Relaxed structures: amorphous Mo59Nb25Ti16

A learned potential made each cell by melting and quenching, and DFT then relaxed it at 0 K.

A cell of the glass, with its volume free (Mo58Nb24Ti16), relaxed in r2SCAN:
98
Lattice="11.8056 0 0 0 11.8056 0 0 0 11.8056" pbc="T T T"
Mo 6.601 3.192 0.072
Mo 3.897 8.067 0.113
Nb 8.682 7.427 0.487
Mo 8.696 4.337 0.61
Ti 4.092 5.462 0.591
Nb 11.346 9.057 0.562
Ti 11.141 5.759 0.783
Mo 8.148 10.27 1.091
Mo 1.631 7.191 1.319
Mo 5.273 10.507 1.323
Ti 2.168 10.319 1.525
Nb 9.064 1.373 1.557
Mo 3.276 1.06 1.746
Mo 5.985 8.093 1.668
Mo 6.339 0.956 1.872
Mo 0.672 1.544 1.992
Mo 4.638 3.331 2.016
Nb 1.78 4.106 1.973
Nb 6.46 5.657 2.106
Mo 11.357 10.942 2.311
Mo 10.592 3.415 2.547
Mo 9.343 5.612 2.851
Ti 7.46 3.332 2.994
Mo 10.681 8.071 2.97
Mo 8.123 7.988 3.143
Nb 3.365 6.143 3.23
Nb 3.851 8.824 3.34
Mo 9.116 10.609 3.428
Mo 1.299 8.696 3.454
Nb 0.294 5.602 3.662
Nb 6.614 10.485 3.76
Mo 4.121 11.383 3.824
Nb 1.5 0.003 4.112
Mo 5.421 1.715 4.316
Mo 2.963 2.428 4.278
Ti 10.675 0.933 4.396
Mo 8.045 1.358 4.396
Mo 4.985 4.494 4.518
Mo 0.499 2.946 4.58
Nb 5.769 7.387 4.686
Mo 7.598 5.575 4.833
Ti 9.664 3.709 5.053
Mo 11.106 9.765 5.098
Nb 10.041 6.88 5.367
Ti 2.523 4.713 5.748
Mo 0.749 7.261 5.664
Ti 7.803 8.845 5.808
Mo 2.235 9.914 5.862
Ti 3.28 7.49 6.045
Mo 6.861 3.402 6.097
Nb 5.072 9.827 6.112
Nb 8.932 11.348 6.118
Mo 3.464 0.351 6.392
Mo 6.291 0.317 6.494
Mo 0.113 4.688 6.613
Nb 1.603 2.099 6.898
Nb 0.059 11.46 6.877
Mo 4.438 2.705 7.002
Mo 10.744 2.14 7.239
Nb 4.951 5.32 7.206
Mo 7.903 6.443 7.194
Mo 8.249 1.913 7.515
Mo 9.42 4.383 7.591
Nb 9.912 9.169 7.716
Mo 0.869 8.752 7.842
Mo 10.804 6.628 7.936
Nb 5.944 7.839 7.967
Mo 1.834 6.478 8.359
Ti 7.372 10.385 8.461
Ti 2.427 4.129 8.63
Nb 3.706 8.981 8.662
Ti 2.137 11.145 8.666
Mo 5.044 11.369 8.845
Mo 9.62 0.13 8.862
Mo 6.921 4.434 8.899
Nb 3.264 1.581 9.29
Ti 6.37 1.729 9.306
Mo 0.266 1.492 9.433
Mo 11.769 4.298 9.441
Mo 8.218 7.522 9.469
Mo 4.149 6.475 9.65
Mo 11.606 10.433 9.718
Mo 4.678 3.943 10.109
Mo 9.448 5.256 10.152
Nb 11.257 7.442 10.224
Nb 9.076 2.532 10.282
Mo 9.154 9.681 10.514
Mo 1.812 8.928 10.632
Ti 6.215 9.078 10.792
Mo 3.776 10.751 11.034
Mo 7.314 0.079 11.138
Mo 1.765 5.641 11.064
Mo 6.561 6.184 11.087
Ti 1.476 0.249 11.395
Mo 4.812 1.3 11.502
Ti 2.361 2.987 11.496
Nb 10.394 0.136 11.614
Mo 11.393 3.015 11.756

A cell of the glass, with its volume free (Mo60Nb26Ti16), relaxed in r2SCAN:
102
Lattice="11.97 0 0 0 11.97 0 0 0 11.97" pbc="T T T"
Nb 7.443 6.44 0.147
Mo 1.384 0.151 0.198
Mo 0.239 9.537 0.211
Mo 9.907 4.577 0.308
Mo 4.573 7.498 0.263
Mo 2.607 2.705 0.42
Mo 5.121 4.618 0.586
Ti 3.206 9.971 0.6
Ti 10.628 11.654 1.038
Mo 6.571 8.97 1.178
Mo 5.466 2.262 1.292
Nb 5.917 11.569 1.346
Nb 2.795 5.517 1.565
Ti 0.479 3.816 1.695
Mo 11.838 6.408 1.679
Mo 8.017 1.048 1.812
Mo 7.884 4.196 1.769
Mo 10.172 2.307 2.032
Nb 9.106 7.218 2.158
Mo 1.847 7.934 2.183
Mo 8.488 10.278 2.188
Nb 0.842 1.313 2.489
Nb 5.863 6.619 2.522
Mo 11.023 9.056 2.497
Mo 3.437 0.292 2.576
Nb 1.195 10.561 2.727
Mo 3.269 3.257 2.861
Mo 3.965 9.044 2.934
Mo 10.412 4.735 3.191
Nb 5.841 4.262 3.513
Mo 10.461 11.954 3.706
Ti 5.54 10.649 3.768
Mo 7.158 8.392 3.985
Ti 5.523 1.66 4.183
Nb 8.521 2.653 4.232
Nb 1.273 4.816 4.195
Mo 3.569 6.188 4.184
Nb 8.317 5.709 4.449
Nb 7.895 11.634 4.43
Ti 11.53 2.631 4.57
Ti 11.139 6.854 4.587
Mo 9.551 9.109 4.556
Mo 2.684 1.552 4.765
Nb 1.79 7.999 4.793
Nb 2.735 10.724 5.229
Mo 0.014 9.913 5.268
Mo 0.219 0.393 5.548
Mo 4.549 8.631 5.479
Mo 3.917 4.126 5.643
Mo 6.156 6.316 5.719
Mo 6.703 3.43 6.003
Nb 5.01 11.672 6.19
Mo 10.784 4.38 6.299
Nb 7.038 9.599 6.274
Mo 9.508 2.01 6.578
Mo 1.576 2.958 6.643
Mo 1.358 5.9 6.591
Mo 7.162 0.881 6.716
Nb 8.87 7.501 6.672
Nb 9.686 10.99 6.698
Mo 11.459 8.166 6.983
Mo 3.848 6.76 7.074
Mo 4.346 2.268 7.229
Mo 8.428 4.769 7.287
Mo 2.301 0.221 7.429
Nb 1.986 8.983 7.475
Nb 11.64 1.689 8.042
Mo 6.362 7.64 7.957
Mo 4.389 9.873 7.987
Mo 5.858 4.696 8.051
Mo 11.88 10.803 8.244
Mo 3.288 4.511 8.366
Nb 10.801 6.117 8.358
Mo 7.28 2.434 8.684
Nb 6.942 10.878 8.676
Mo 0.646 4.11 8.763
Ti 4.604 0.473 8.935
Mo 9.186 9.3 8.888
Mo 1.465 6.777 8.986
Nb 9.264 0.543 9.081
Ti 9.892 3.687 9.456
Nb 2.127 1.97 9.645
Ti 8.312 6.416 9.563
Mo 11.614 8.689 9.701
Mo 3.788 8.153 9.835
Ti 2.134 10.66 9.959
Mo 5.38 5.99 10.083
Mo 4.708 2.972 10.253
Nb 6.749 8.564 10.383
Mo 11.133 11.343 10.551
Mo 3.006 5.202 10.806
Mo 5.102 10.433 10.81
Ti 6.596 0.993 10.948
Ti 7.212 3.922 10.854
Ti 0.435 4.852 11.184
Mo 10.641 6.82 11.235
Ti 11.575 2.154 11.408
Mo 8.147 11.03 11.385
Mo 9.048 1.883 11.454
Nb 1.678 7.498 11.534
Mo 3.897 0.572 11.576
Ti 9.391 8.964 11.82

A cell of the glass, with its volume free (Mo58Nb24Ti16), relaxed in r2SCAN:
98
Lattice="11.8096 0 0 0 11.8096 0 0 0 11.8096" pbc="T T T"
Nb 5.257 3.521 0.053
Mo 3.612 7.912 0.215
Nb 3.201 1.747 0.38
Mo 0.791 6.973 0.432
Nb 9.973 3.271 0.517
Nb 3.1 5.073 0.501
Mo 1.571 11.612 0.891
Mo 5.788 6.078 1.024
Mo 7.62 10.556 0.982
Nb 10.685 11.566 1.018
Ti 0.577 4.26 1.165
Ti 9.988 6.461 1.221
Mo 4.364 10.716 1.299
Mo 8.092 1.184 1.542
Mo 7.778 3.841 1.879
Ti 5.963 8.553 1.948
Mo 5.587 1.582 1.993
Mo 9.11 8.949 2.006
Mo 11.638 8.999 2.125
Mo 0.786 1.745 2.349
Mo 2.365 9.097 2.517
Mo 3.109 3.3 2.631
Mo 7.772 6.541 2.695
Mo 3.712 6.623 2.701
Mo 5.52 4.34 3.028
Nb 1.054 6.248 3.013
Mo 3.343 0.182 3.11
Mo 10.084 2.165 3.279
Nb 10.407 4.745 3.262
Ti 9.299 11.529 3.365
Mo 0.386 11.137 3.56
Mo 4.58 9.49 3.938
Ti 6.35 11.682 3.922
Nb 9.94 7.278 4.148
Mo 7.562 2.249 4.25
Mo 0.807 3.598 4.204
Nb 7.382 9.089 4.209
Mo 5.719 6.692 4.408
Mo 8.203 4.711 4.546
Mo 4.889 2.216 4.556
Mo 0.501 8.543 4.716
Ti 2.3 1.584 4.884
Mo 3.261 4.598 5.04
Nb 2.943 7.345 5.072
Nb 9.804 9.885 5.216
Mo 11.553 1.079 5.314
Ti 2.413 10.332 5.301
Ti 0.447 5.804 5.649
Mo 9.108 0.66 6.042
Ti 10.494 3.345 5.964
Mo 6.143 4.38 5.957
Mo 4.401 11.79 6.138
Mo 7.523 7.385 6.241
Nb 4.925 8.894 6.395
Mo 6.37 1.392 6.687
Mo 9.388 5.667 6.707
Mo 10.68 8.018 6.825
Nb 0.119 10.57 6.881
Ti 7.48 10.356 6.981
Nb 3.912 2.902 7.086
Mo 8.267 3.151 7.146
Mo 1.144 3.283 7.097
Mo 1.731 8.091 7.212
Mo 1.89 0.866 7.326
Mo 4.952 6.059 7.367
Mo 2.502 5.597 7.678
Nb 11.596 5.751 8.196
Mo 2.703 10.522 8.24
Nb 10.802 1.416 8.268
Mo 9.828 10.559 8.381
Ti 9.055 8.002 8.742
Mo 6.379 8.229 8.658
Mo 5.415 10.716 8.68
Mo 7.782 0.936 8.768
Mo 7.67 5.832 8.753
Ti 6.333 3.673 8.86
Mo 3.615 8.308 9.101
Nb 4.771 1.355 9.207
Mo 0.112 8.524 9.222
Nb 9.549 3.582 9.428
Nb 3.439 3.972 9.667
Nb 1.976 1.502 9.761
Mo 1.922 6.603 10.029
Ti 7.762 10.18 9.98
Nb 0.214 11.172 9.956
Nb 0.648 4.177 10.175
Nb 5.167 6.155 10.214
Ti 10.411 6.218 10.541
Nb 9.32 0.503 10.734
Mo 3.508 10.87 10.672
Mo 7.428 2.432 11.116
Mo 5.586 9.091 11.097
Mo 10.161 9.152 11.24
Mo 0.017 1.882 11.306
Mo 7.763 5.035 11.295
Mo 7.831 7.663 11.287
Ti 6.017 0.24 11.359
Ti 1.467 9.316 11.435

A cell of the glass, with its volume free (Mo58Nb24Ti16), relaxed in r2SCAN:
98
Lattice="11.8021 0 0 0 11.8021 0 0 0 11.8021" pbc="T T T"
Mo 11.101 0.571 0.485
Nb 7.39 5.86 0.498
Nb 1.87 8.321 0.454
Mo 1.101 5.458 0.579
Mo 8.534 1.301 0.793
Ti 10.576 3.625 0.814
Nb 3.302 4.03 0.886
Mo 4.235 6.985 0.971
Ti 4.545 9.708 1.16
Mo 6.159 0.336 1.479
Nb 9.044 10.72 1.601
Mo 7.108 8.108 1.704
Nb 8.034 3.503 1.997
Mo 10.194 8.496 2.05
Ti 9.674 5.942 2.067
Mo 0.342 10.525 2.133
Nb 5.51 5.096 2.328
Mo 1.759 1.835 2.366
Mo 0.513 7.306 2.439
Nb 4.887 2.247 2.467
Nb 3.525 11.534 2.765
Nb 10.769 1.567 2.947
Ti 2.911 6.175 3.092
Nb 0.647 4.35 3.173
Mo 2.504 9.113 3.177
Mo 6.776 10.346 3.339
Mo 5.296 7.873 3.446
Mo 8.216 1.215 3.712
Mo 7.583 5.97 3.797
Mo 8.496 8.42 4.043
Mo 3.517 3.575 4.052
Ti 9.845 10.859 4.174
Ti 0.823 11.582 4.349
Ti 9.682 3.805 4.423
Nb 6.682 3.514 4.468
Mo 10.556 6.607 4.53
Mo 11.621 9.045 4.526
Nb 5.759 0.769 4.789
Mo 3.128 1.158 4.963
Mo 0.78 2.571 5.059
Mo 1.292 7.016 5.084
Mo 4.741 10.224 5.117
Ti 5.328 5.568 5.407
Nb 3.845 7.734 5.577
Mo 2.44 4.96 5.767
Mo 10.325 1.315 5.897
Nb 6.709 8.15 6.053
Mo 2.037 9.787 6.059
Nb 7.913 10.952 6.051
Mo 11.383 4.6 6.196
Mo 8.709 5.993 6.152
Mo 7.86 2.084 6.391
Mo 9.333 8.759 6.605
Mo 5.251 2.721 6.666
Mo 11.081 10.579 6.819
Mo 1.078 0.534 6.977
Ti 11.739 7.772 7.138
Mo 2.634 2.761 7.236
Mo 3.68 0.019 7.277
Mo 7.055 4.872 7.572
Ti 6.183 0.2 7.807
Mo 9.524 3.635 7.774
Mo 2.557 7.483 7.798
Mo 4.535 9.503 7.833
Mo 4.084 4.837 7.886
Mo 1.145 5.308 8.064
Mo 9.012 0.533 8.192
Ti 5.256 7.079 8.263
Mo 0.139 2.591 8.391
Mo 10.138 6.31 8.571
Mo 7.157 9.667 8.798
Mo 7.772 7.172 8.873
Nb 1.581 9.954 8.921
Ti 7.153 2.751 9.025
Mo 10.226 9.14 9.122
Mo 4.657 2.081 9.239
Ti 2.323 1.001 9.413
Nb 11.554 0.038 9.58
Mo 0.683 7.442 9.902
Mo 2.61 3.67 9.96
Mo 11.568 4.47 10.11
Ti 4.527 11.115 10.148
Mo 3.538 8.765 10.244
Nb 9.773 2.127 10.291
Nb 8.7 4.847 10.298
Nb 5.591 4.981 10.279
Nb 3.097 6.203 10.319
Mo 6.926 0.692 10.365
Ti 9.108 11.051 10.606
Ti 5.846 7.879 10.889
Nb 8.745 8.275 11.301
Nb 0.952 2.332 11.443
Mo 11.356 9.663 11.537
Mo 10.827 6.643 11.601
Mo 3.909 1.332 11.765
Mo 6.152 2.995 11.769
Mo 6.812 10.304 11.757
Nb 1.989 11.279 11.79

A cell of the glass, with its volume free (Mo60Nb26Ti16), relaxed in r2SCAN:
102
Lattice="11.9811 0 0 0 11.9811 0 0 0 11.9811" pbc="T T T"
Mo 11.378 2.906 0.212
Ti 6.692 10.581 0.201
Ti 1.842 9.235 0.402
Mo 8.71 3.226 0.55
Mo 2.403 11.869 0.517
Mo 6.233 3.478 0.55
Ti 6.426 7.811 0.787
Ti 3.636 4.204 0.88
Mo 10.661 5.588 0.894
Mo 9.315 10.381 0.987
Ti 9.762 0.9 1.31
Mo 6.754 0.913 1.584
Ti 11.385 8.403 1.697
Mo 4.418 11.108 1.735
Mo 8.871 7.94 1.772
Mo 4.293 8.568 1.908
Nb 1.822 6.629 2.002
Mo 0.7 1.436 2.091
Nb 5.189 5.845 2.077
Nb 0.092 10.99 2.136
Mo 8.059 5.453 2.429
Nb 3.759 1.987 2.489
Nb 1.027 3.916 2.474
Mo 7.025 10.135 2.75
Mo 10.005 3.348 2.916
Mo 2.131 9.451 3.039
Nb 11.009 6.117 3.319
Ti 6.855 3.082 3.433
Mo 8.364 0.625 3.579
Mo 9.868 10.401 3.598
Mo 3.514 4.477 3.65
Mo 2.334 0.1 3.796
Nb 6.503 7.629 3.835
Mo 5.503 0.571 3.936
Mo 11.157 1.289 4.06
Mo 9.191 7.945 4.237
Nb 4.746 10.026 4.332
Nb 3.454 7.31 4.358
Nb 0.256 8.417 4.547
Mo 1.262 5.677 4.793
Nb 8.703 5.239 4.921
Mo 5.806 5.374 4.984
Nb 1.836 2.56 5.081
Mo 11.295 3.989 5.101
Mo 7.473 10.06 5.254
Nb 0.181 11.232 5.369
Ti 9.147 2.549 5.497
Mo 4.867 3.046 5.618
Mo 2.584 9.75 5.758
Mo 6.971 1.007 5.919
Mo 9.606 0.054 5.98
Mo 3.82 0.741 6.002
Ti 10.87 6.786 6.336
Mo 5.086 8.053 6.26
Ti 3.424 5.285 6.414
Mo 9.886 9.532 6.376
Mo 7.865 7.098 6.508
Mo 7.268 3.757 6.777
Mo 5.372 11.011 6.922
Mo 1.934 7.362 6.995
Mo 0.737 4.745 7.105
Mo 11.586 2.026 7.19
Mo 1.728 11.952 7.308
Mo 0.426 9.225 7.654
Nb 2.709 2.859 7.794
Ti 9.799 4.289 7.772
Mo 6.937 8.955 7.906
Mo 7.977 11.414 8
Mo 8.802 1.802 8.073
Mo 5.285 4.441 8.141
Nb 3.617 9.613 8.222
Nb 5.758 1.757 8.348
Nb 10.957 11.456 8.456
Nb 4.769 7.026 8.724
Mo 9.553 8.629 8.715
Nb 11.533 6.75 8.908
Nb 7.916 6.165 8.977
Mo 2.541 5.521 9.179
Nb 3.573 0.426 9.25
Mo 0.299 3.849 9.396
Mo 6.021 11.071 9.603
Nb 0.908 1.444 9.683
Mo 2.07 8.147 9.714
Mo 7.425 3.582 9.87
Nb 1.546 10.778 9.918
Mo 10.119 2.168 10.145
Mo 3.792 3.34 10.161
Mo 6.656 8.225 10.304
Mo 8.876 10.636 10.302
Ti 10.092 4.944 10.562
Ti 11.436 9.304 10.723
Mo 5.522 5.321 10.801
Ti 7.721 1.039 10.901
Nb 4.258 9.841 11.038
Ti 9.314 7.789 11.171
Mo 0.45 6.975 11.381
Nb 11.453 11.922 11.518
Ti 4.887 1.118 11.659
Mo 1.347 4.743 11.685
Nb 3.628 6.952 11.671
Mo 2.106 2.278 11.879
Mo 7.859 5.727 11.877
